Relaxed structures from a DFT study of these cases:
- HfI4 adsorbed on a full inhibitor layer of bis(dimethylamino)dimethylsilane (bound by SiMe2(NMe2)2 + H* → SiC4H12N* + C2H7N; 1.7 per nm²) on amorphous HfO2 with 6.7 OH per nm²
- the reaction O-H* + HfI4 → O-HfI3* + HI at a full inhibitor layer of bis(dimethylamino)dimethylsilane (bound by SiMe2(NMe2)2 + H* → SiC4H12N* + C2H7N; 1.7 per nm²) on amorphous HfO2 with 6.7 OH per nm²
- the reaction O-[C4H12NSi]* + HfI4 → O-HfI3* + [C4H12NSi]I at a full inhibitor layer of bis(dimethylamino)dimethylsilane (bound by SiMe2(NMe2)2 + H* → SiC4H12N* + C2H7N; 1.7 per nm²) on amorphous HfO2 with 6.7 OH per nm²
- HfI4 adsorbed on a full inhibitor layer of bis(dimethylamino)dimethylsilane (bound by SiMe2(NMe2)2 + H* → SiC4H12N* + C2H7N; 1.7 per nm²), less one molecule per cell, on amorphous HfO2 with 6.7 OH per nm²
- the reaction O-H* + HfI4 → O-HfI3* + HI at a full inhibitor layer of bis(dimethylamino)dimethylsilane (bound by SiMe2(NMe2)2 + H* → SiC4H12N* + C2H7N; 1.7 per nm²), less one molecule per cell, on amorphous HfO2 with 6.7 OH per nm²
- the reaction O-[C4H12NSi]* + HfI4 → O-HfI3* + [C4H12NSi]I at a full inhibitor layer of bis(dimethylamino)dimethylsilane (bound by SiMe2(NMe2)2 + H* → SiC4H12N* + C2H7N; 1.7 per nm²), less one molecule per cell, on amorphous HfO2 with 6.7 OH per nm²

They can include metastable forms and reference structures, such as a clean host or a free molecule. Learned potentials proposed many of the starting structures, and made any amorphous part.

A slab (C8H36Hf28N2O63Si2), relaxed in r2SCAN+rVV10 with the first 49 atoms held:
139
Lattice="11.0452 0 0 -0.3012 10.8186 0 0 0 30" pbc="T T F"
H 3.936 6.808 6
O 4.147 7.473 6.655
H 0.503 1.544 7.021
H 2.618 3.776 7.005
O 1.034 0.885 7.479
O 1.971 3.436 7.627
H 6.892 8.544 7.691
O 1.544 9.102 7.87
O 9.528 8.735 8.066
Hf 3.057 7.979 8.209
H 4.377 10.627 8.22
O 2.018 6.307 8.3
O 4.565 9.685 8.312
O 6.901 8.257 8.61
Hf -0.088 9.996 8.559
O 10.165 4.413 8.75
Hf 2.333 1.742 8.914
O 4.261 1.958 8.916
Hf 1.026 4.792 8.981
H 6.879 6.044 8.958
O 9.872 0.572 9.287
O 6.962 5.309 9.578
O 7.571 2.533 9.751
Hf 8.725 8.243 9.782
O 1.72 0.124 9.932
Hf 5.617 9.168 10.042
O 1.548 3.061 10.13
Hf 8.717 4.309 10.109
O 3.958 7.954 10.117
Hf 5.618 2.347 10.356
O 9.403 6.454 10.389
O 10.53 9.066 10.431
O 5.564 0.263 10.567
Hf 8.797 1.012 10.78
O 7.66 9.826 10.836
O 0.983 5.385 10.872
O 5.046 4.194 10.951
O 6.887 7.56 10.973
O 9.74 2.813 11.216
Hf 6.206 5.764 11.69
O 1.466 8.172 11.661
Hf 0.733 10.249 11.7
Hf -0.152 6.857 11.828
Hf 0.517 3.438 11.92
O 7.726 4.499 11.956
O 4.279 2.079 12.061
O 6.846 1.814 12.203
Hf 3.387 7.977 12.179
O 5.192 9.052 12.168
O 9.967 0.171 12.264
O 4.178 6.117 12.343
O 0.995 1.487 12.351
O 2.79 10.183 12.548
Hf 5.15 0.298 12.632
O 10.293 5.039 12.598
Hf 7.384 8.702 12.739
Hf 4.037 3.972 12.811
O 9.41 8.101 12.791
O 2.075 3.956 13.152
O 6.749 6.896 13.465
O 6.694 10.464 13.485
Hf 7.491 3.143 13.595
O 5.803 4.289 13.607
O 0.458 9.911 13.733
O 0.386 6.875 13.915
Hf 10.794 1.066 13.995
O -0.057 3.157 14.225
O 3.021 8.121 14.24
O 8.867 1.739 14.268
O 4.445 0.101 14.529
Hf 10.239 5.158 14.584
Hf 10.161 8.602 14.744
O 8.293 4.712 14.815
O 7.946 8.772 14.834
Hf 2.256 10.084 14.765
H 5.788 4.922 14.906
O 3.875 2.803 14.997
Hf 7.908 0.147 15.135
O 1.569 1.222 15.094
O 6.561 1.884 15.064
Hf 1.882 3.322 15.125
O 3.232 5.224 15.052
Hf 7.442 6.72 15.369
Hf 1.942 6.802 15.362
O 9.627 10.525 15.394
O 9.479 6.849 15.628
O 0.763 5.047 15.827
O 5.869 5.38 15.825
O 1.004 8.625 15.858
Hf 4.893 1.399 16.015
O 6.236 10.767 16.708
O 3.115 10.72 16.774
Hf 4.201 4.824 16.853
O 6.715 7.665 16.987
H 6.134 9.839 16.985
O 2.428 3.609 17.21
O 2.972 6.593 17.174
O 5.031 2.932 17.432
H 1.709 4.178 17.521
H 7.633 4.573 17.488
H 8.154 2.902 17.613
H 6.137 7.167 17.581
H 3.01 7.39 17.772
H 0.109 9.967 17.761
H 0.736 0.874 17.865
H 5.73 3.049 18.159
C 7.964 3.812 18.195
Si 2.49 10.472 18.277
C 0.652 10.725 18.326
O 5.12 5.513 18.524
H 8.909 4.134 18.653
H 4.975 9.213 18.717
N 2.901 8.836 18.833
H 3.257 1.888 19.211
N 6.922 3.568 19.193
H 0.947 8.197 19.288
C 3.591 0.875 19.447
H 4.684 0.867 19.4
H 7.8 6.712 19.375
H 4.543 7.659 19.427
C 4.259 8.713 19.373
H 0.275 10.747 19.352
H 7.47 1.573 19.563
C 1.938 8.207 19.74
Si 6.045 5.002 19.756
H 2.236 7.169 19.928
C 7.318 2.509 20.114
C 7.253 6.335 20.243
H 4.351 9.151 20.377
H 3.304 0.648 20.479
H 8.259 2.741 20.633
H 6.739 7.187 20.696
H 1.877 8.715 20.715
H 6.542 2.341 20.858
H 4.353 3.626 20.926
H 7.98 5.962 20.97
C 4.986 4.476 21.193
H 4.328 5.303 21.474
H 5.569 4.205 22.075

A slab (C8H36Hf29I4N2O63Si2), relaxed in r2SCAN+rVV10 with the first 49 atoms held:
144
Lattice="11.0452 0 0 -0.3012 10.8186 0 0 0 32.5" pbc="T T F"
H 3.936 6.808 6
O 4.147 7.473 6.655
H 0.503 1.544 7.021
H 2.618 3.776 7.005
O 1.034 0.885 7.479
O 1.971 3.436 7.627
H 6.892 8.544 7.691
O 1.544 9.102 7.869
O 9.528 8.735 8.066
Hf 3.057 7.979 8.209
H 4.377 10.627 8.22
O 2.018 6.307 8.3
O 4.565 9.685 8.312
O 6.901 8.257 8.61
Hf -0.088 9.996 8.559
O 10.165 4.413 8.75
Hf 2.333 1.742 8.914
O 4.261 1.958 8.916
Hf 1.026 4.792 8.981
H 6.879 6.044 8.958
O 9.872 0.572 9.287
O 6.962 5.309 9.578
O 7.571 2.533 9.751
Hf 8.725 8.243 9.782
O 1.72 0.124 9.932
Hf 5.617 9.168 10.042
O 1.548 3.061 10.13
Hf 8.717 4.309 10.109
O 3.958 7.954 10.117
Hf 5.618 2.347 10.356
O 9.403 6.454 10.389
O 10.53 9.066 10.431
O 5.564 0.263 10.567
Hf 8.797 1.012 10.78
O 7.66 9.826 10.836
O 0.983 5.385 10.872
O 5.046 4.194 10.951
O 6.887 7.56 10.973
O 9.74 2.813 11.216
Hf 6.206 5.764 11.69
O 1.466 8.172 11.661
Hf 0.733 10.249 11.7
Hf -0.152 6.857 11.828
Hf 0.517 3.438 11.92
O 7.726 4.499 11.956
O 4.279 2.079 12.061
O 6.846 1.814 12.203
Hf 3.387 7.977 12.179
O 5.192 9.052 12.168
O 9.946 0.162 12.27
O 0.972 1.472 12.336
O 4.179 6.109 12.336
O 2.799 10.167 12.548
Hf 5.164 0.305 12.636
O 10.297 5.032 12.596
Hf 7.391 8.7 12.736
Hf 4.034 4.007 12.771
O 9.407 8.086 12.78
O 2.1 3.847 13.155
O 6.734 6.883 13.467
O 6.693 10.455 13.483
Hf 7.461 3.126 13.624
O 5.753 4.232 13.679
O 0.452 9.895 13.724
O 0.381 6.864 13.912
Hf 10.788 1.057 13.993
O -0.073 3.15 14.232
O 3.026 8.095 14.231
O 8.86 1.736 14.277
O 4.412 0.201 14.515
Hf 10.22 5.153 14.583
Hf 10.171 8.584 14.748
Hf 2.26 10.073 14.746
O 8.261 4.711 14.801
O 7.956 8.762 14.816
O 3.199 5.133 15.037
Hf 7.924 0.123 15.134
O 1.575 1.204 15.066
O 6.549 1.825 15.078
H 5.783 4.89 15.077
Hf 1.85 3.312 15.164
O 3.88 2.82 15.406
Hf 7.414 6.712 15.363
Hf 1.955 6.781 15.376
O 9.639 10.513 15.392
O 9.446 6.835 15.624
O 0.752 5.052 15.809
O 0.993 8.585 15.849
O 5.851 5.379 15.969
Hf 4.954 1.279 16.126
O 3.134 10.538 16.698
O 6.275 10.658 16.706
Hf 4.13 4.589 16.848
O 6.635 7.787 16.895
H 6.241 9.705 16.946
O 3.129 6.553 17.091
O 2.301 3.508 17.248
H 8.248 2.99 17.335
H 9.663 4.072 17.399
H 5.965 7.367 17.441
O 5.316 2.9 17.478
H 0.797 0.83 17.61
H 8.03 4.695 17.708
H 1.662 4.027 17.764
C 8.692 3.844 17.863
H 2.956 7.092 17.886
H 0.128 9.971 18.009
Si 2.532 10.468 18.234
C 1.022 0.019 18.305
H 4.824 8.9 18.289
H 5.587 2.903 18.404
H 4.934 0.769 18.938
H 3.571 1.919 18.95
O 4.199 4.867 18.921
H 9.304 1.517 19.049
N 2.859 8.938 19.02
H 10.721 2.587 19.089
C 3.867 0.891 19.158
H 6.573 5.857 19.197
C 4.285 8.673 19.21
H 0.729 0.332 19.309
N 8.879 3.574 19.274
H 8.164 6.611 19.435
C 9.724 2.419 19.512
H 4.458 7.619 19.456
I 0.929 5.621 19.744
C 7.383 6.012 19.912
H 4.726 9.267 20.024
H 3.769 0.739 20.233
H 1.078 8.951 20.155
C 2.155 8.9 20.31
Si 8.079 4.407 20.507
H 9.85 2.235 20.579
Hf 3.403 4.651 20.597
H 6.973 6.574 20.753
H 2.372 7.972 20.83
H 2.455 9.723 20.978
I 5.979 2.995 21.219
I 2.147 2.529 21.896
H 9.887 5.044 22.033
C 8.973 4.454 22.124
H 9.244 3.462 22.487
I 4.225 6.44 22.481
H 8.324 4.916 22.871

A slab (C4H24Hf29I3NO63Si), relaxed in r2SCAN+rVV10 with the first 49 atoms held:
125
Lattice="11.0452 0 0 -0.3012 10.8186 0 0 0 32.5" pbc="T T F"
H 3.936 6.808 6
O 4.147 7.473 6.655
H 0.503 1.544 7.021
H 2.618 3.776 7.005
O 1.034 0.885 7.479
O 1.971 3.436 7.627
H 6.892 8.544 7.691
O 1.544 9.102 7.869
O 9.528 8.735 8.066
Hf 3.057 7.979 8.209
H 4.377 10.627 8.22
O 2.018 6.307 8.3
O 4.565 9.685 8.312
O 6.901 8.257 8.61
Hf -0.088 9.996 8.559
O 10.165 4.413 8.75
Hf 2.333 1.742 8.914
O 4.261 1.958 8.916
Hf 1.026 4.792 8.981
H 6.879 6.044 8.958
O 9.872 0.572 9.287
O 6.962 5.309 9.578
O 7.571 2.533 9.751
Hf 8.725 8.243 9.782
O 1.72 0.124 9.932
Hf 5.617 9.168 10.042
O 1.548 3.061 10.13
Hf 8.717 4.309 10.109
O 3.958 7.954 10.117
Hf 5.618 2.347 10.356
O 9.403 6.454 10.389
O 10.53 9.066 10.431
O 5.564 0.263 10.567
Hf 8.797 1.012 10.78
O 7.66 9.826 10.836
O 0.983 5.385 10.872
O 5.046 4.194 10.951
O 6.887 7.56 10.973
O 9.74 2.813 11.216
Hf 6.206 5.764 11.69
O 1.466 8.172 11.661
Hf 0.733 10.249 11.7
Hf -0.152 6.857 11.828
Hf 0.517 3.438 11.92
O 7.726 4.499 11.956
O 4.279 2.079 12.061
O 6.846 1.814 12.203
Hf 3.387 7.977 12.179
O 5.192 9.052 12.168
O 9.967 0.176 12.263
O 4.182 6.122 12.35
O 0.997 1.492 12.356
O 2.786 10.185 12.548
Hf 5.159 0.3 12.629
O 10.296 5.041 12.606
Hf 7.386 8.706 12.739
Hf 4.04 3.957 12.819
O 9.412 8.104 12.784
O 2.072 3.993 13.158
O 6.758 6.899 13.469
O 6.695 10.468 13.489
Hf 7.49 3.151 13.596
O 5.804 4.303 13.615
O 0.452 9.913 13.733
O 0.384 6.879 13.921
Hf 10.786 1.068 13.999
O -0.057 3.157 14.226
O 3.011 8.121 14.241
O 8.858 1.743 14.275
O 4.449 0.09 14.523
Hf 10.241 5.156 14.594
Hf 10.151 8.609 14.739
O 8.292 4.721 14.79
O 7.957 8.78 14.824
Hf 2.251 10.086 14.761
O 3.857 2.776 14.892
H 5.793 4.917 14.922
Hf 7.9 0.152 15.147
O 1.558 1.227 15.095
O 6.542 1.896 15.06
Hf 1.885 3.321 15.113
O 3.256 5.248 15.088
Hf 7.444 6.727 15.37
Hf 1.922 6.822 15.368
O 9.622 10.531 15.395
O 9.479 6.854 15.626
O 0.785 5.04 15.826
O 5.878 5.384 15.842
O 0.999 8.631 15.863
Hf 4.862 1.409 15.98
O 3.094 10.737 16.75
O 6.194 10.788 16.685
Hf 4.186 4.939 16.861
O 6.65 7.756 16.908
H 6.09 9.863 16.978
O 2.545 3.568 17.187
O 2.977 6.663 17.191
O 5.135 3.035 17.372
H 6.084 3.153 17.534
H 6.047 7.322 17.522
H 1.81 3.996 17.646
H 0.055 10.202 17.631
H 2.956 7.491 17.775
H 0.775 1.068 17.909
C 0.927 0.05 18.277
Si 2.446 10.512 18.253
I 8.524 4.006 18.362
O 5.2 5.657 18.541
N 2.751 8.843 18.802
H 4.848 9.098 18.91
H 0.737 8.256 19.018
H 3.37 1.897 19.167
H 0.219 10.813 19.29
H 4.709 0.777 19.392
C 3.62 0.863 19.415
C 4.03 8.684 19.505
C 1.667 8.234 19.586
Hf 6.556 5.307 19.746
H 4.235 7.621 19.653
H 1.915 7.188 19.793
H 3.304 0.687 20.447
H 1.507 8.735 20.55
H 4.041 9.173 20.487
I 7.515 7.635 20.717
I 5.515 3.752 21.68

A slab (C4H25Hf29I4NO63Si), relaxed in r2SCAN+rVV10 with the first 49 atoms held:
127
Lattice="11.0452 0 0 -0.3012 10.8186 0 0 0 30" pbc="T T F"
H 3.936 6.808 6
O 4.147 7.473 6.655
H 0.503 1.544 7.021
H 2.618 3.776 7.005
O 1.034 0.885 7.479
O 1.971 3.436 7.627
H 6.892 8.544 7.691
O 1.544 9.102 7.87
O 9.528 8.735 8.066
Hf 3.057 7.979 8.209
H 4.377 10.627 8.22
O 2.018 6.307 8.3
O 4.565 9.685 8.312
O 6.901 8.257 8.61
Hf -0.088 9.996 8.559
O 10.165 4.413 8.75
Hf 2.333 1.742 8.914
O 4.261 1.958 8.916
Hf 1.026 4.792 8.981
H 6.879 6.044 8.958
O 9.872 0.572 9.287
O 6.962 5.309 9.578
O 7.571 2.533 9.751
Hf 8.725 8.243 9.782
O 1.72 0.124 9.932
Hf 5.617 9.168 10.042
O 1.548 3.061 10.13
Hf 8.717 4.309 10.109
O 3.958 7.954 10.117
Hf 5.618 2.347 10.356
O 9.403 6.454 10.389
O 10.53 9.066 10.431
O 5.564 0.263 10.567
Hf 8.797 1.012 10.78
O 7.66 9.826 10.836
O 0.983 5.385 10.872
O 5.046 4.194 10.951
O 6.887 7.56 10.973
O 9.74 2.813 11.216
Hf 6.206 5.764 11.69
O 1.466 8.172 11.661
Hf 0.733 10.249 11.7
Hf -0.152 6.857 11.828
Hf 0.517 3.438 11.92
O 7.726 4.499 11.956
O 4.279 2.079 12.061
O 6.846 1.814 12.203
Hf 3.387 7.977 12.179
O 5.192 9.052 12.168
O 9.955 0.158 12.26
O 0.972 1.473 12.323
O 4.168 6.106 12.329
Hf 5.155 0.302 12.648
O 10.301 5.037 12.603
O 2.812 10.173 12.555
Hf 4.02 4.009 12.735
Hf 7.387 8.697 12.742
O 9.413 8.084 12.789
O 2.097 3.813 13.182
O 6.737 6.878 13.458
O 6.686 10.453 13.498
Hf 7.467 3.111 13.633
O 5.735 4.204 13.639
O 0.463 9.899 13.722
O 0.406 6.846 13.919
Hf 10.787 1.055 13.983
O -0.072 3.15 14.211
O 3.043 8.103 14.238
O 8.857 1.721 14.259
O 4.421 0.258 14.533
Hf 10.226 5.138 14.594
Hf 2.276 10.116 14.749
O 8.276 4.7 14.796
Hf 10.18 8.585 14.751
O 7.944 8.752 14.827
H 5.767 4.911 14.902
O 1.593 1.216 15.028
O 3.182 5.13 15.041
Hf 7.912 0.125 15.149
O 6.564 1.853 15.12
Hf 1.854 3.319 15.158
Hf 7.433 6.719 15.37
Hf 1.953 6.816 15.365
O 9.628 10.498 15.359
O 3.811 2.817 15.518
O 9.472 6.83 15.618
O 5.855 5.381 15.813
O 0.997 8.604 15.848
O 0.757 5.022 15.852
Hf 4.968 1.316 16.203
O 3.162 10.596 16.674
O 6.268 10.668 16.728
Hf 4.256 4.663 16.818
O 6.646 7.688 16.939
H 6.194 9.735 17.015
O 3.014 6.495 17.116
H 1.659 4.532 17.42
O 5.232 2.915 17.546
O 2.245 3.749 17.546
H 6.03 7.218 17.517
H 2.656 10.525 17.49
H 8.099 3.393 17.744
I 10.593 1.698 17.838
H 7.555 5.065 17.818
H 3.034 6.869 18.001
H 5.838 3.137 18.341
C 7.9 4.224 18.426
O 4.927 5.49 18.533
H 8.839 4.513 18.912
Hf 1.374 2.96 19.383
N 6.865 3.864 19.399
H 7.488 7.053 19.38
I 3.473 1.248 19.821
H 7.739 2.016 19.898
Si 5.844 5.233 19.856
I 0.929 5.642 19.906
C 6.881 6.733 20.229
C 7.365 2.918 20.394
H 6.247 7.578 20.514
H 8.192 3.333 20.983
H 6.561 2.626 21.07
H 7.554 6.534 21.067
H 4.308 3.837 21.246
C 4.842 4.782 21.353
H 4.101 5.562 21.544
I 0.208 2.284 21.767
H 5.476 4.708 22.24

A slab (C4H25Hf29I4NO63Si), relaxed in r2SCAN+rVV10 with the first 49 atoms held:
127
Lattice="11.0452 0 0 -0.3012 10.8186 0 0 0 30" pbc="T T F"
H 3.936 6.808 6
O 4.147 7.473 6.655
H 0.503 1.544 7.021
H 2.618 3.776 7.005
O 1.034 0.885 7.479
O 1.971 3.436 7.627
H 6.892 8.544 7.691
O 1.544 9.102 7.87
O 9.528 8.735 8.066
Hf 3.057 7.979 8.209
H 4.377 10.627 8.22
O 2.018 6.307 8.3
O 4.565 9.685 8.312
O 6.901 8.257 8.61
Hf -0.088 9.996 8.559
O 10.165 4.413 8.75
Hf 2.333 1.742 8.914
O 4.261 1.958 8.916
Hf 1.026 4.792 8.981
H 6.879 6.044 8.958
O 9.872 0.572 9.287
O 6.962 5.309 9.578
O 7.571 2.533 9.751
Hf 8.725 8.243 9.782
O 1.72 0.124 9.932
Hf 5.617 9.168 10.042
O 1.548 3.061 10.13
Hf 8.717 4.309 10.109
O 3.958 7.954 10.117
Hf 5.618 2.347 10.356
O 9.403 6.454 10.389
O 10.53 9.066 10.431
O 5.564 0.263 10.567
Hf 8.797 1.012 10.78
O 7.66 9.826 10.836
O 0.983 5.385 10.872
O 5.046 4.194 10.951
O 6.887 7.56 10.973
O 9.74 2.813 11.216
Hf 6.206 5.764 11.69
O 1.466 8.172 11.661
Hf 0.733 10.249 11.7
Hf -0.152 6.857 11.828
Hf 0.517 3.438 11.92
O 7.726 4.499 11.956
O 4.279 2.079 12.061
O 6.846 1.814 12.203
Hf 3.387 7.977 12.179
O 5.192 9.052 12.168
O 9.958 0.158 12.256
O 0.976 1.472 12.322
O 4.169 6.106 12.33
Hf 5.149 0.3 12.647
O 10.295 5.042 12.596
O 2.811 10.174 12.554
Hf 4.026 4.008 12.742
Hf 7.381 8.694 12.749
O 9.408 8.087 12.79
O 2.101 3.823 13.178
O 6.731 6.874 13.464
O 6.684 10.454 13.503
Hf 7.469 3.11 13.631
O 5.741 4.203 13.643
O 0.46 9.898 13.721
O 0.403 6.852 13.914
Hf 10.785 1.054 13.977
O -0.068 3.152 14.177
O 3.046 8.106 14.234
O 8.854 1.715 14.252
O 4.421 0.239 14.537
Hf 10.225 5.138 14.585
Hf 10.173 8.582 14.748
O 8.279 4.697 14.792
O 7.938 8.746 14.833
Hf 2.267 10.112 14.756
H 5.785 4.868 14.936
O 1.599 1.215 15.019
O 3.192 5.137 15.048
O 6.566 1.863 15.138
Hf 1.855 3.315 15.147
Hf 7.91 0.124 15.155
Hf 7.43 6.702 15.377
Hf 1.957 6.818 15.358
O 9.626 10.493 15.353
O 3.821 2.825 15.484
O 9.469 6.826 15.614
O 0.765 5.036 15.827
O 1.001 8.605 15.846
O 5.88 5.323 15.852
Hf 4.956 1.312 16.193
O 3.146 10.621 16.693
O 6.255 10.663 16.725
Hf 4.241 4.656 16.832
O 6.648 7.666 16.948
H 6.18 9.731 17.013
O 3.021 6.502 17.111
H 1.633 4.573 17.326
I 10.379 2.082 17.536
O 2.206 3.791 17.526
H 2.63 10.576 17.505
O 5.066 2.845 17.632
H 6.075 7.178 17.554
H 3.029 6.887 17.991
H 7.487 4.067 18.164
O 4.922 5.462 18.541
H 5.459 2.974 18.555
H 7.814 2.485 18.879
C 7.595 3.531 19.113
Hf 1.136 3.105 19.289
H 7.676 6.545 19.374
H 8.458 3.94 19.655
I 0.743 5.787 19.769
I 3.13 1.346 19.93
N 6.355 3.602 19.887
Si 5.652 5.219 19.975
C 6.983 6.5 20.217
H 6.546 7.497 20.33
H 6.734 1.78 20.866
C 6.483 2.817 21.115
H 7.569 6.295 21.118
H 3.735 4.435 21.37
C 4.449 5.262 21.392
H 3.874 6.191 21.366
I 10.726 2.412 21.511
H 5.543 2.813 21.666
H 7.277 3.2 21.77
H 4.973 5.223 22.35

A slab (C4H25Hf28NO63Si), relaxed in r2SCAN+rVV10 with the first 49 atoms held:
122
Lattice="11.0452 0 0 -0.3012 10.8186 0 0 0 30" pbc="T T F"
H 3.936 6.808 6
O 4.147 7.473 6.655
H 0.503 1.544 7.021
H 2.618 3.776 7.005
O 1.034 0.885 7.479
O 1.971 3.436 7.627
H 6.892 8.544 7.691
O 1.544 9.102 7.87
O 9.528 8.735 8.066
Hf 3.057 7.979 8.209
H 4.377 10.627 8.22
O 2.018 6.307 8.3
O 4.565 9.685 8.312
O 6.901 8.257 8.61
Hf -0.088 9.996 8.559
O 10.165 4.413 8.75
Hf 2.333 1.742 8.914
O 4.261 1.958 8.916
Hf 1.026 4.792 8.981
H 6.879 6.044 8.958
O 9.872 0.572 9.287
O 6.962 5.309 9.578
O 7.571 2.533 9.751
Hf 8.725 8.243 9.782
O 1.72 0.124 9.932
Hf 5.617 9.168 10.042
O 1.548 3.061 10.13
Hf 8.717 4.309 10.109
O 3.958 7.954 10.117
Hf 5.618 2.347 10.356
O 9.403 6.454 10.389
O 10.53 9.066 10.431
O 5.564 0.263 10.567
Hf 8.797 1.012 10.78
O 7.66 9.826 10.836
O 0.983 5.385 10.872
O 5.046 4.194 10.951
O 6.887 7.56 10.973
O 9.74 2.813 11.216
Hf 6.206 5.764 11.69
O 1.466 8.172 11.661
Hf 0.733 10.249 11.7
Hf -0.152 6.857 11.828
Hf 0.517 3.438 11.92
O 7.726 4.499 11.956
O 4.279 2.079 12.061
O 6.846 1.814 12.203
Hf 3.387 7.977 12.179
O 5.192 9.052 12.168
O 9.96 0.164 12.262
O 0.984 1.48 12.341
O 4.175 6.114 12.334
O 2.794 10.179 12.548
Hf 5.154 0.299 12.636
O 10.296 5.04 12.596
Hf 7.386 8.698 12.742
Hf 4.031 3.994 12.782
O 9.41 8.092 12.796
O 2.085 3.897 13.154
O 6.739 6.889 13.464
O 6.696 10.46 13.484
Hf 7.487 3.13 13.604
O 5.787 4.263 13.603
O 0.453 9.906 13.73
O 0.397 6.87 13.919
Hf 10.79 1.062 13.989
O -0.07 3.155 14.222
O 3.019 8.112 14.244
O 8.864 1.729 14.263
O 4.443 0.133 14.53
Hf 10.231 5.155 14.581
O 8.287 4.704 14.811
Hf 10.164 8.6 14.755
O 7.942 8.765 14.838
Hf 2.257 10.088 14.759
H 5.796 4.898 14.897
O 3.208 5.208 15.02
Hf 7.911 0.135 15.137
O 1.568 1.226 15.073
O 6.568 1.874 15.081
Hf 1.863 3.322 15.144
O 3.897 2.857 15.199
Hf 7.434 6.704 15.37
Hf 1.933 6.803 15.374
O 9.628 10.522 15.396
O 9.472 6.841 15.623
O 0.751 5.044 15.823
O 5.876 5.337 15.823
O 0.998 8.621 15.864
Hf 4.925 1.359 16.076
O 3.115 10.707 16.707
O 6.252 10.735 16.717
Hf 4.204 4.667 16.788
O 6.69 7.627 16.986
H 6.149 9.817 17.024
O 2.371 3.575 17.227
O 2.962 6.449 17.18
H 2.5 10.799 17.44
O 5.044 2.82 17.55
H 1.693 4.159 17.589
H 7.568 4.588 17.581
H 6.094 7.116 17.551
H 8.213 2.971 17.828
H 3.146 6.946 17.979
H 5.726 2.996 18.283
C 7.927 3.895 18.344
O 5.023 5.457 18.482
H 8.821 4.318 18.819
N 6.86 3.623 19.309
H 7.602 6.789 19.495
H 7.614 1.73 19.81
Si 5.884 5.026 19.783
C 7.288 2.65 20.307
C 6.986 6.427 20.321
H 6.394 7.274 20.678
H 8.128 3.014 20.915
H 4.192 3.583 20.865
H 6.463 2.399 20.973
H 7.649 6.122 21.135
C 4.761 4.468 21.16
H 4.041 5.261 21.377
H 5.292 4.243 22.087

A slab (C4H25Hf28NO63Si), relaxed in r2SCAN+rVV10 with the first 49 atoms held:
122
Lattice="11.0452 0 0 -0.3012 10.8186 0 0 0 30" pbc="T T F"
H 3.936 6.808 6
O 4.147 7.473 6.655
H 0.503 1.544 7.021
H 2.618 3.776 7.005
O 1.034 0.885 7.479
O 1.971 3.436 7.627
H 6.892 8.544 7.691
O 1.544 9.102 7.87
O 9.528 8.735 8.066
Hf 3.057 7.979 8.209
H 4.377 10.627 8.22
O 2.018 6.307 8.3
O 4.565 9.685 8.312
O 6.901 8.257 8.61
Hf -0.088 9.996 8.559
O 10.165 4.413 8.75
Hf 2.333 1.742 8.914
O 4.261 1.958 8.916
Hf 1.026 4.792 8.981
H 6.879 6.044 8.958
O 9.872 0.572 9.287
O 6.962 5.309 9.578
O 7.571 2.533 9.751
Hf 8.725 8.243 9.782
O 1.72 0.124 9.932
Hf 5.617 9.168 10.042
O 1.548 3.061 10.13
Hf 8.717 4.309 10.109
O 3.958 7.954 10.117
Hf 5.618 2.347 10.356
O 9.403 6.454 10.389
O 10.53 9.066 10.431
O 5.564 0.263 10.567
Hf 8.797 1.012 10.78
O 7.66 9.826 10.836
O 0.983 5.385 10.872
O 5.046 4.194 10.951
O 6.887 7.56 10.973
O 9.74 2.813 11.216
Hf 6.206 5.764 11.69
O 1.466 8.172 11.661
Hf 0.733 10.249 11.7
Hf -0.152 6.857 11.828
Hf 0.517 3.438 11.92
O 7.726 4.499 11.956
O 4.279 2.079 12.061
O 6.846 1.814 12.203
Hf 3.387 7.977 12.179
O 5.192 9.052 12.168
O 9.971 0.171 12.258
O 0.997 1.489 12.35
O 4.182 6.119 12.348
O 2.791 10.181 12.546
Hf 5.157 0.297 12.628
O 10.294 5.046 12.6
Hf 7.387 8.705 12.74
Hf 4.043 3.965 12.814
O 9.408 8.103 12.786
O 2.081 3.958 13.149
O 6.751 6.894 13.472
O 6.698 10.469 13.48
Hf 7.501 3.147 13.59
O 5.811 4.296 13.603
O 0.452 9.914 13.734
O 0.38 6.896 13.926
Hf 10.795 1.071 13.994
O -0.067 3.165 14.214
O 3 8.113 14.244
O 8.869 1.735 14.253
O 4.452 0.094 14.524
Hf 10.23 5.169 14.584
Hf 10.149 8.608 14.747
O 8.289 4.707 14.813
O 7.95 8.779 14.828
Hf 2.254 10.081 14.757
H 5.806 4.875 14.928
O 3.902 2.835 14.998
Hf 7.913 0.146 15.133
O 1.561 1.245 15.093
O 6.578 1.907 15.07
Hf 1.859 3.341 15.127
O 3.211 5.228 15.085
Hf 7.416 6.707 15.37
Hf 1.911 6.819 15.392
O 9.628 10.533 15.399
O 9.454 6.855 15.627
O 0.766 5.063 15.796
O 5.885 5.311 15.859
O 0.994 8.636 15.878
Hf 4.913 1.395 15.992
O 3.11 10.737 16.696
O 6.224 10.759 16.682
Hf 4.183 4.752 16.831
O 6.572 7.736 16.887
H 6.097 9.827 16.944
O 2.391 3.553 17.203
O 3 6.537 17.192
O 4.913 2.816 17.528
H 5.969 7.251 17.464
H 2.519 10.733 17.452
H 7.91 4.457 17.616
H 2.678 2.763 17.671
H 3.071 7.001 18.028
H 8.13 6.119 18.202
H 5.415 2.909 18.412
C 7.937 5.087 18.511
O 5.054 5.466 18.532
H 8.791 4.78 19.12
H 7.96 2.575 19.447
Si 6.325 5.025 19.44
N 6.042 3.324 19.862
H 6.833 1.396 20.121
C 7.16 2.44 20.172
H 4.078 3.743 20.48
H 4.558 2.046 20.642
C 4.904 3.081 20.747
H 6.587 7.121 20.704
C 6.397 6.079 20.974
H 7.568 2.613 21.178
H 5.455 6.048 21.525
H 7.196 5.762 21.648
H 5.155 3.246 21.803
